Relaxed structures: amorphous Al59Si22Zr19 oxynitride with 7% N

A learned potential made each cell by melting and quenching, and DFT then relaxed it at 0 K.

A cell of the glass, with its volume free (Al22N4O57Si8Zr7), relaxed in r2SCAN+rVV10:
98
Lattice="10.3967 0 0 0 10.3967 0 0 0 10.3967" pbc="T T T"
O 4.246 8.417 0.235
Al 6.707 0.496 0.315
Al 6.409 4.57 0.296
Al 6.11 7.885 0.483
O 3.201 5.33 0.685
O 10.395 4.747 1.104
O 9.451 9.912 1.106
O 6.916 9.367 1.169
N 1.742 10.037 1.189
Al 3.727 3.732 1.302
O 7.781 4.156 1.307
Si 3.203 9.209 1.439
Al 1.367 1.646 1.526
O 6.306 1.609 1.552
O 5.39 4.243 1.711
Zr 1.345 5.966 1.675
Al 9.368 3.592 1.835
Si 0.398 9.233 1.775
O 2.074 3.334 1.898
O 6.133 6.963 1.942
O 0.16 7.655 2.022
O 10.092 2.004 2.144
O 2.894 7.802 2.207
O 4.109 10.171 2.298
Al 8.192 9.582 2.404
O 4.078 2.306 2.784
Si 5.635 1.821 2.979
Al 6.961 4.246 2.961
O 8.263 0.605 3.433
O 1.693 1.276 3.416
O 2.482 5.569 3.367
O 8.056 8.03 3.355
O 10.306 9.577 3.369
O 8.767 3.83 3.535
Si 6.598 7.17 3.454
Al 10.166 0.994 3.67
O 10.1 5.95 3.707
Al 3.465 0.671 3.763
O 6.496 2.846 3.903
Zr 2.512 3.525 3.947
Al 9.899 7.688 3.929
O 5.528 0.653 4.138
O 6.735 5.624 4.091
Zr 3.249 7.529 4.161
N 5.378 7.699 4.488
Si 9.778 4.627 4.554
O 0.713 3.721 4.74
O 1.334 7.745 4.731
O 3.228 9.639 4.84
O 4.169 4.346 4.869
Zr 7.337 1.03 5.195
O 3.379 1.922 5.314
O 9.717 1.23 5.412
Al 5.348 5.784 5.561
O 9.528 7.821 5.725
O 7.24 9.69 5.898
O 9.132 4.869 6.009
O 3.607 6.546 5.989
Al 5.925 8.56 6.041
Si 0.647 8.103 6.185
Al 4.051 3.366 6.384
Zr 3.033 0.165 6.644
N 1.042 9.711 6.561
Si 0.193 0.742 6.715
O 5.571 4.407 6.773
O 6.24 6.948 6.801
O 7.108 2.05 7.106
O 4.817 9.519 7.057
O 1.447 1.725 7.159
O 2.788 4.426 7.3
Si 2.781 6.1 7.323
N 1.252 6.999 7.429
O 3.969 2.099 7.727
Al 6.768 3.701 7.726
Zr 9.773 5.496 7.786
O 9.609 0.959 7.981
Al 8.341 2.024 8.407
O 8.404 3.809 8.392
Al 6.822 6.995 8.448
O 3.762 6.612 8.506
O 8.5 6.649 8.588
O 2.886 9.505 8.607
Zr 1.855 2.888 8.801
O 0.65 4.351 8.816
Al 4.679 9.346 8.85
Al 1.441 8.403 8.906
O 6.251 8.503 9.153
O 10.386 9.198 9.21
Al 4.778 2.123 9.267
O 6.021 3.382 9.358
O 5.306 0.499 9.613
Al 9.867 0.302 9.826
O 8.148 1.099 9.889
O 6.183 6.159 9.933
O 0.757 1.668 10.12
O 3.467 2.733 10.225
Al 3.425 6.761 10.175
O 1.763 7.286 10.259

A cell of the glass, with its volume free (Al22N4O57Si8Zr7), relaxed in r2SCAN+rVV10:
98
Lattice="10.4492 0 0 0 10.4492 0 0 0 10.4492" pbc="T T T"
Al 7.325 8.717 0.133
O 6.1 3.993 0.154
Zr 0.372 8.592 0.436
O 8.556 5.054 0.509
O 7.733 10.409 0.551
O 2.535 7.73 0.794
O 1.758 10.12 0.848
O 8.823 2.105 1.033
O 2.72 3.239 1.006
Si 3.017 6.184 0.965
Zr 6.649 5.898 1.144
Zr 4.581 3.124 1.367
N 4.585 5.705 1.403
O 4.544 9.832 1.446
Al 9.358 3.746 1.565
O 7.281 7.972 1.745
Al 2.947 9.17 1.725
O 10.22 7.24 2.028
O 5.934 1.597 2.282
Al 7.689 1.668 2.413
O 2.397 5.838 2.495
Al 8.614 7.534 2.763
Al 4.946 0.293 2.957
O 7.99 3.328 2.989
N 10.309 4.429 2.981
Al 0.713 6.013 2.962
O 7.737 5.946 3.061
O 8.492 0.374 3.245
Al 4.122 5.659 3.226
O 2.735 8.593 3.327
O 3.491 1.175 3.402
O 4.173 3.911 3.425
O 0.324 9.415 3.57
Si 9.855 0.243 4.077
O 0.216 1.629 4.107
Al 8.475 4.631 4.121
O 5.156 6.607 4.191
Si 1.494 8.486 4.34
O 5.393 9.77 4.311
Al 0.327 3.324 4.412
O 8.343 7.909 4.429
O 0.976 6.883 4.49
Al 6.802 6.849 4.64
Zr 3.549 2.526 4.79
O 5.448 2.375 5.29
O 1.773 3.55 5.414
O 9.756 4.404 5.456
O 7.442 5.394 5.467
O 9.471 10.169 5.584
O 1.845 9.014 5.796
Si 5.572 9.452 5.85
O 6.681 8.226 6.072
Al 8.647 8.572 6.094
O 7.772 2.371 6.44
Si 6.254 1.871 6.567
Zr 0.537 5.714 6.58
O 9.953 7.368 6.619
O 6.185 0.262 6.666
O 4.451 8.81 6.844
O 3.178 2.014 6.894
O 2.281 6.539 7.077
Al 10.133 0.17 7.218
N 10.294 2.011 7.23
Al 1.528 2.675 7.229
Al 7.588 5.387 7.217
Si 8.804 2.562 7.707
Zr 2.509 8.641 7.665
O 8.989 9.346 7.742
O 5.919 5.397 7.799
O 7.855 7.009 7.846
O 1.273 10.311 7.88
O 5.638 2.493 7.956
O 1.523 4.302 8.025
Zr 5.772 7.56 8.208
N 8.443 4.131 8.283
Al 9.471 7.717 8.445
Al 2.934 5.556 8.469
Al 3.859 2.198 8.57
O 10.129 6.011 8.785
O 3.935 7.03 8.793
O 8.271 1.563 8.916
O 3.904 4.035 8.877
Al 5.709 4.045 8.884
O 0.898 8.155 9.075
O 2.062 2.096 9.163
O 3.307 10.025 9.179
O 5.983 9.277 9.446
Si 9.395 4.788 9.54
Al 1.653 0.393 9.578
Al 1.775 3.679 10.021
O 6.559 7.003 10.042
O 10.257 0.235 10.085
O 8.983 8.183 10.137
O 4.606 1.643 10.16
O 2.215 5.467 10.184
Al 4.754 10.328 10.154
Si 8.798 0.93 10.301
O 0.014 3.786 10.347

A cell of the glass, with its volume free (Al23N5O59Si9Zr7), relaxed in r2SCAN+rVV10:
103
Lattice="10.7909 0 0 0 10.7909 0 0 0 10.7909" pbc="T T T"
O 9.503 1.439 0.007
O 1.568 8.231 0.061
Si 4.813 2.42 0.196
O 10.372 6.678 0.271
O 3.956 9.214 0.328
O 4.463 0.784 0.35
O 8.427 4.014 0.746
O 8.234 9.987 0.809
Al 10.01 10.6 0.816
O 0.678 4.196 1.025
O 3.281 5.979 0.964
Si 0.423 7.738 1.15
O 5.753 2.708 1.452
Zr 9.921 2.786 1.679
Al 4.478 10.126 1.746
O 6.027 5.72 1.801
O 10.47 9.063 1.787
O 0.249 0.914 1.85
Al 7.373 4.683 2.092
Si 7.454 9.724 2.217
O 6.129 10.747 2.293
Zr 2.343 4.967 2.352
O 1.167 6.956 2.367
O 6.911 8.258 2.364
O 8.306 1.751 2.582
O 3.153 10.739 2.69
Al 6.394 1.824 2.803
O 2.964 3.154 2.756
O 8.629 5.693 2.818
O 4.282 8.562 2.834
Al 1.532 0.471 2.952
Zr 5.549 6.961 3.149
O 8.556 10.08 3.383
O 6.828 3.664 3.478
O 10.258 3.289 3.58
O 3.865 5.747 3.706
Al 10.192 9.396 3.809
O 1.178 9.729 3.763
Al 2.954 9.213 3.925
Al 0.824 6.989 4.125
Al 8.625 1.008 4.222
Si 3.245 2.509 4.214
O 1.278 5.257 4.237
Si 8.805 6.415 4.239
O 1.831 1.574 4.305
N 4.796 1.853 4.305
N 9.949 7.655 4.384
O 6.909 0.926 4.604
O 7.218 6.769 4.735
O 2.306 7.751 4.747
O 10.163 0.398 4.837
Al 5.295 0.283 5.118
Si 9.722 3.651 5.077
Zr 6.431 3.034 5.315
O 9.229 5.179 5.301
Al 3.253 6.359 5.262
O 4.036 9.799 5.266
O 8.513 2.576 5.353
O 3.074 3.514 5.463
Al 0.657 1.317 5.664
O 4.813 7.116 5.705
Al 1.595 4.365 5.776
N 0.184 3.213 6.194
Al 6.341 6.366 6.202
O 6.37 4.692 6.565
N 2.156 5.809 6.671
O 5.931 10.421 6.653
O 1.642 0.561 6.8
Zr 4.737 8.816 7.074
O 5.94 2.354 7.168
O 6.385 7.385 7.636
Si 1.942 6.722 8.011
Al 0.043 3.134 8.084
Al 5.872 3.877 8.244
O 0.758 7.798 8.236
Al 2.128 1.137 8.307
O 3.299 7.669 8.332
Zr 5.972 0.791 8.42
O 10.318 1.486 8.352
O 4.356 4.659 8.457
O 3.848 1.087 8.629
O 1.752 2.923 8.582
O 8.194 2.789 8.839
O 4.998 9.697 8.861
N 7.85 0.115 8.981
O 7.174 5.241 9.087
Si 8.941 1.375 9.217
O 10.177 4.411 9.238
Si 6.799 6.873 9.178
Al 2.994 4.039 9.263
O 1.903 5.632 9.406
Al 0.886 9.082 9.419
O 1.971 10.482 9.43
O 8.027 7.78 9.608
O 5.779 2.619 9.658
Al 8.446 4.217 9.779
Al 8.403 9.424 9.866
Al 3.723 10.52 9.879
O 10.169 9.71 10.021
O 5.528 7.025 10.112
Al 0.387 5.285 10.437
Zr 3.645 7.348 10.467
O 3.469 3.286 10.769

A cell of the glass, with its volume free (Al22N4O57Si8Zr7), relaxed in r2SCAN+rVV10:
98
Lattice="10.4045 0 0 0 10.4045 0 0 0 10.4045" pbc="T T T"
O 6.784 5.889 0.23
O 4.043 5.599 0.341
O 9.939 5.917 0.346
O 1.838 0.826 0.502
Zr 0.149 4.009 0.506
Al 5.492 4.62 0.696
Al 5.025 1.569 0.826
O 2.601 7.686 0.766
Si 7.875 0.489 0.996
Al 5.36 8.889 1.046
Al 0.469 10.293 1.128
O 8.644 3.778 1.295
O 4.326 3.105 1.411
O 8.868 7.833 1.372
Si 3.593 6.634 1.513
N 6.763 1.678 1.633
O 6.981 9.551 1.603
N 4.57 0.014 1.74
Zr 8.226 5.928 1.805
N 9.272 0.309 1.953
O 1.009 3.393 2.124
N 4.896 7.473 2.15
Si 7.499 3.099 2.287
O 6.492 4.408 2.257
O 1.335 9.668 2.503
Al 2.946 10.386 2.556
O 3.066 5.615 2.722
Zr 2.828 3.423 2.846
Al 8.394 8.86 2.771
Al 5.987 0.19 3.101
O 7.294 7.345 3.222
O 2.769 1.5 3.449
O 9.371 5.733 3.489
O 8.209 2.653 3.637
Si 5.708 7.356 3.634
Al 9.003 1.111 3.67
O 1.24 7.121 3.845
O 7.65 10.295 3.929
O 9.686 8.426 3.984
O 3.131 9.264 4.04
Al 1.25 8.914 4.093
O 5.641 8.88 4.33
Al 2.398 5.91 4.36
Si 10.078 6.862 4.367
O 5.061 0.665 4.578
O 1.662 4.343 4.588
O 4.208 3.281 4.667
O 5.154 6.314 4.723
O 10.222 0.939 4.814
Al 3.519 1.705 5.109
Si 4.227 9.583 5.234
O 1.234 9.488 5.738
O 1.798 2.008 5.886
O 7.035 4.04 5.921
O 2.727 6.555 5.921
Si 0.831 0.614 6.026
Al 5.333 3.7 5.971
O 10.306 6.562 5.972
Zr 7.174 9.808 6.024
Al 0.987 3.602 6.077
O 3.539 0.338 6.281
Al 4.523 6.566 6.401
O 8.203 8.273 6.434
O 4.33 8.392 6.372
O 9.678 3.336 6.598
O 8.189 0.882 6.659
Si 8.246 4.076 6.97
O 4.437 4.849 6.973
O 5.254 2.287 7.079
Al 1.446 6.351 7.158
O 1.586 4.591 7.429
Al 9.114 7.134 7.412
O 5.794 10.091 7.494
O 0.415 0.652 7.604
O 8.456 5.52 7.611
O 5.666 7.001 7.815
Al 4.26 0.868 7.933
Al 4.97 8.666 8.131
Zr 9.123 1.449 8.289
O 7.758 3.079 8.288
O 0.376 7.35 8.301
O 3.052 2.146 8.47
O 2.794 6.638 8.5
Al 6.066 2.644 8.595
O 3.488 9.588 8.71
Zr 3.374 4.581 8.767
O 8.32 7.649 9.027
Al 6.697 7 9.265
O 5.332 3.963 9.446
Zr 2.063 8.353 9.363
O 5.34 1.312 9.518
Al 1.795 2.046 9.64
O 0.015 2.419 9.618
O 8.175 0.523 9.827
O 5.634 8.378 9.825
O 2.049 3.818 10.12
Al 9.64 7.614 10.176
O 0.32 9.033 10.267

A cell of the glass, with its volume free (Al22N4O57Si8Zr7), relaxed in r2SCAN+rVV10:
98
Lattice="10.4032 0 0 0 10.4032 0 0 0 10.4032" pbc="T T T"
O 9.576 9.682 0.115
O 7.06 0.207 0.187
Al 7.083 2.05 0.188
Al 5.459 6.601 0.187
Al 8.239 4.859 0.273
O 4.204 10.125 0.417
Zr 0.273 3.017 0.474
O 1.747 1.328 0.701
Al 5.127 3.852 0.91
O 0.341 6.999 0.916
O 7.01 3.824 1.163
N 8.764 2.035 1.254
O 9.539 4.83 1.561
O 5.011 5.545 1.598
Zr 8.647 10.394 1.618
O 5.569 8.005 1.722
O 2.941 8.053 1.756
O 3.965 3.124 1.916
Si 9.767 6.405 2.035
Al 4.182 9.373 2.029
O 8.289 7.016 2.073
O 1.157 2.928 2.401
Al 1.555 1.147 2.515
Al 7.894 3.094 2.615
O 2.266 5.493 2.621
O 3.031 0.233 2.657
Al 2.681 3.775 2.72
Zr 3.991 6.738 2.828
O 0.004 0.245 2.852
Al 6.97 7.646 3.04
O 7.507 9.452 3.097
O 6.588 2.122 3.242
O 0.014 6.652 3.554
O 4.449 9.196 3.946
O 8.461 3.943 4.028
O 5.723 6.797 4.058
Al 3.365 0.317 4.415
O 2.792 3.888 4.492
Si 0.039 0.425 4.555
N 1.626 1.075 4.643
Si 5.784 2.473 4.622
Zr 1.549 5.578 4.575
O 4.41 1.649 4.737
O 8.005 7.568 4.737
O 5.487 4.08 4.781
O 3.284 6.503 4.834
Al 7.968 9.348 4.805
O 9.395 1.645 4.891
Al 9.74 7.609 4.937
O 0.434 3.845 5.051
Si 9.288 3.261 5.22
N 9.768 9.433 5.208
Al 1.844 2.733 5.377
Al 5.029 9.021 5.613
Zr 5.101 5.723 5.734
O 6.621 9.83 5.805
O 6.734 2.144 5.896
O 0.415 6.729 6.07
O 3.572 10.004 6.184
O 5.105 7.654 6.662
O 9.044 3.529 6.768
Al 6.937 0.798 6.906
O 2.004 3.118 7.083
O 1.159 0.192 7.437
O 3.651 5.608 7.413
O 6.409 5.416 7.512
Si 2.682 9.993 7.575
Si 0.043 6.68 7.708
O 8.441 0.977 7.795
O 4.856 3.102 7.81
O 8.904 6.329 7.77
O 2.917 8.494 8.134
O 5.79 0.352 8.21
Al 2.426 4.557 8.19
Al 4.17 7.236 8.172
Al 8.927 2.752 8.288
Al 1.61 1.983 8.393
Si 5.96 4.116 8.425
O 0.284 8.108 8.441
O 1.193 5.82 8.472
Al 7.44 6.975 8.471
O 7.912 8.784 8.473
Zr 9.773 9.944 8.601
N 3.101 0.88 8.748
Al 4.758 1.67 8.826
O 7.224 3.083 8.928
O 10.366 1.788 9.063
O 5.73 7.83 9.154
Al 6.485 9.51 9.307
O 1.936 3.463 9.533
O 9.38 4.016 9.603
O 5.278 4.79 9.74
O 3.66 6.746 9.883
O 7.334 6.227 10.103
O 1.669 9.513 10.139
Zr 1.841 7.58 10.165
Si 2.757 0.273 10.356
O 5.338 2.246 10.374

A cell of the glass, with its volume free (Al21N5O56Si8Zr8), relaxed in r2SCAN+rVV10:
98
Lattice="10.453 0 0 0 10.453 0 0 0 10.453" pbc="T T T"
O 8.996 9.319 0.352
O 6.417 9.695 0.737
O 3.429 1.71 0.819
Al 9.535 2.578 0.861
Al 6.996 3.144 0.949
O 9.508 6.803 0.857
O 7.979 1.609 1.027
O 3.885 5.471 1.048
O 8.533 4.051 1.221
Zr 0.354 8.702 1.174
Al 5.401 6.512 1.334
Al 8.62 5.666 1.922
Zr 7.962 10.233 1.889
Zr 3.572 3.678 2.025
Si 3.338 0.639 2.054
O 5.649 2.807 2.063
O 4.628 7.909 2.146
O 2.489 9.717 2.119
N 6.764 5.804 2.36
O 10.211 2.329 2.47
O 1.089 7.591 2.648
O 4.898 0.217 2.661
O 9.748 9.74 2.813
O 1.962 4.217 2.856
Si 5.318 9.024 3.084
O 2.951 1.731 3.195
O 9.869 5.395 3.172
O 6.89 9.092 3.3
Al 5.806 1.721 3.43
Al 2.57 8.316 3.499
O 4.546 4.607 3.593
Zr 0.293 3.598 3.841
Si 6.19 5.139 3.812
O 7.42 1.263 3.915
Al 0.622 6.493 4.034
O 2.567 6.682 4.266
O 7.108 3.919 4.363
O 4.302 8.879 4.391
O 1.515 9.039 4.761
Zr 9.966 9.605 4.809
Al 3.073 1.806 4.945
O 4.865 2.109 4.89
Al 3.823 5.683 4.921
O 9.797 7.592 4.972
Al 7.877 2.546 5.118
N 5.637 6.178 5.084
O 1.694 2.764 5.331
O 9.571 2.719 5.444
N 0.427 5.277 5.504
O 0.608 0.536 5.779
O 3.254 0.379 5.937
Al 4.377 9.407 6.103
Al 1.854 9.801 6.36
Al 5.448 1.711 6.517
Al 0.429 2.133 6.537
N 3.201 4.934 6.461
O 8.772 9.789 6.546
O 5.781 10.37 6.507
Si 6.218 6.053 6.628
Si 1.555 4.957 6.697
O 7.814 5.704 6.719
Zr 9.639 6.561 6.719
N 7.228 2.136 6.837
O 3.147 8.577 7.023
Al 7.425 0.278 7.07
O 5.714 7.357 7.489
O 4.341 2.408 7.604
O 0.961 3.626 7.604
O 5.756 4.774 7.558
O 0.836 9.053 7.613
Al 4.148 4.12 7.732
O 1.186 6.334 7.652
O 0.029 1.192 8.134
Zr 7.662 3.837 8.34
Al 2.027 7.821 8.26
O 9.31 7.626 8.501
O 9.435 5.174 8.641
O 2.537 1.095 8.84
Zr 9.579 9.581 8.765
O 7.455 10.183 8.76
Si 5.042 7.513 8.982
O 3.475 6.871 9.063
O 4.955 9.121 9.131
Al 0.16 3.886 9.195
Si 1.075 1.214 9.42
Al 3.917 1.997 9.4
O 9.055 2.909 9.447
O 3.506 3.893 9.404
O 5.44 1.174 9.612
Al 10.224 6.493 9.714
Si 6.07 10.178 9.712
O 6.48 3.723 9.849
O 1.091 7.815 9.893
Al 2.864 5.446 10.045
O 1.111 5.188 10.054
O 5.876 6.816 10.137
O 0.769 2.549 10.348
O 0.612 10.379 10.258
